Relaxed point defects in BaMo3Se3 (P63/m)

Each is one defect in a periodic cell, named by the atoms that it adds and removes. Nearby atoms may have rearranged, and its site needn't be the most stable one. Unless it was free, the lattice is the bulk crystal's, which may come from another functional.

One Mo vacancy (Ba8Mo23Se24), relaxed in r2SCAN:
55
Lattice="-9.0368 0 -4.4979 4.5184 7.8261 -4.4979 -4.5184 -7.8261 -13.4937" pbc="T T T"
Mo -7.584 -0.248 -21.368
Mo -8.529 -1.403 -19.088
Se -6.014 -0.554 -19.101
Mo -8.133 1.152 -19.145
Se -11.53 -5.516 -16.859
Ba -4.505 -2.518 -16.873
Mo -0.896 -1.029 -16.87
Mo -7.559 -0.213 -16.905
Se -3.031 0.52 -16.871
Se -7.074 2.399 -16.885
Se -8.022 -2.862 -16.836
Se -5.568 -4.933 -14.729
Ba -4.476 2.581 -14.663
Ba -9.037 -5.254 -14.611
Se -1.987 -2.336 -14.612
Mo -8.547 -1.389 -14.588
Se -6.024 -0.533 -14.612
Mo -1.482 0.299 -14.616
Mo -8.076 1.189 -14.632
Se -8.007 -2.903 -12.375
Ba -4.517 -2.834 -12.379
Mo -1.016 -1.119 -12.401
Mo -7.557 -0.264 -12.372
Se -3.073 0.57 -12.371
Se -7.033 2.361 -12.382
Se -3.509 4.957 -12.405
Mo -0.554 1.479 -12.34
Mo -8.546 -1.388 -10.156
Mo -4.006 6.425 -10.154
Se -2.023 -2.318 -10.132
Se -6.018 -0.53 -10.125
Mo -1.513 0.298 -10.136
Mo -8.074 1.192 -10.115
Ba -4.548 2.629 -10.129
Se -1.063 2.936 -10.099
Se -5.574 -4.94 -10.023
Ba -4.551 -2.588 -7.872
Mo -0.992 -1.154 -7.873
Se -3.056 0.561 -7.872
Mo -0.523 1.434 -7.875
Se -7.07 2.4 -7.861
Se -3.485 4.925 -7.872
Ba -0.052 5.263 -7.87
Mo -7.557 -0.211 -7.84
Se -6.006 -0.551 -5.651
Se -2.019 -2.321 -5.613
Mo -1.508 0.301 -5.613
Mo -8.127 1.156 -5.599
Ba -4.589 2.617 -5.586
Se -1.057 2.939 -5.649
Se 2.537 5.488 -5.637
Se -3.06 0.586 -3.376
Mo -0.545 1.485 -3.41
Mo -1.012 -1.113 -3.346
Mo -1.474 0.305 -1.128

One Se vacancy (Ba8Mo24Se23), relaxed in r2SCAN:
55
Lattice="-9.0368 0 -4.4979 4.5184 7.8261 -4.4979 -4.5184 -7.8261 -13.4937" pbc="T T T"
Mo -7.594 -0.232 -21.364
Mo -8.531 -1.436 -19.122
Se -6.007 -0.524 -19.143
Mo -8.055 1.156 -19.14
Se -8.01 -2.931 -16.868
Ba -4.532 -2.605 -16.867
Mo -1.003 -1.183 -16.866
Mo -7.542 -0.271 -16.873
Se -3.081 0.502 -16.861
Se -7.029 2.354 -16.867
Ba -9.001 -5.232 -14.581
Se -5.517 -4.909 -14.585
Se -2.008 -2.385 -14.588
Mo -8.526 -1.44 -14.622
Se -6 -0.563 -14.62
Mo -1.493 0.266 -14.622
Mo -8.051 1.155 -14.621
Ba -4.508 2.601 -14.618
Mo -4.992 -6.439 -12.367
Se -8.002 -2.914 -12.362
Ba -4.53 -2.594 -12.363
Mo -0.983 -1.157 -12.372
Mo -7.541 -0.275 -12.369
Se -3.038 0.565 -12.372
Mo -0.505 1.438 -12.374
Se -7.033 2.353 -12.373
Se -3.477 4.919 -12.368
Se -5.512 -4.914 -10.146
Se -1.998 -2.375 -10.132
Mo -8.528 -1.428 -10.114
Se -5.998 -0.553 -10.115
Mo -1.494 0.272 -10.127
Mo -8.056 1.162 -10.119
Ba -4.52 2.611 -10.125
Se -1.033 2.914 -10.126
Mo -4.015 6.399 -10.117
Ba -4.52 -2.603 -7.871
Mo -0.986 -1.161 -7.872
Mo -7.54 -0.26 -7.865
Se -3.04 0.558 -7.877
Mo -0.51 1.434 -7.874
Se -7.038 2.362 -7.872
Se -3.512 4.879 -7.877
Ba -0.02 5.212 -7.878
Ba -4.501 2.605 -5.653
Se -2.006 -2.345 -5.623
Se -6.005 -0.514 -5.598
Mo -1.499 0.281 -5.621
Mo -8.061 1.161 -5.598
Se -1.037 2.919 -5.624
Se 2.503 5.472 -5.64
Mo -0.986 -1.147 -3.371
Se -3.047 0.576 -3.371
Mo -0.51 1.446 -3.369
Mo -1.498 0.273 -1.117
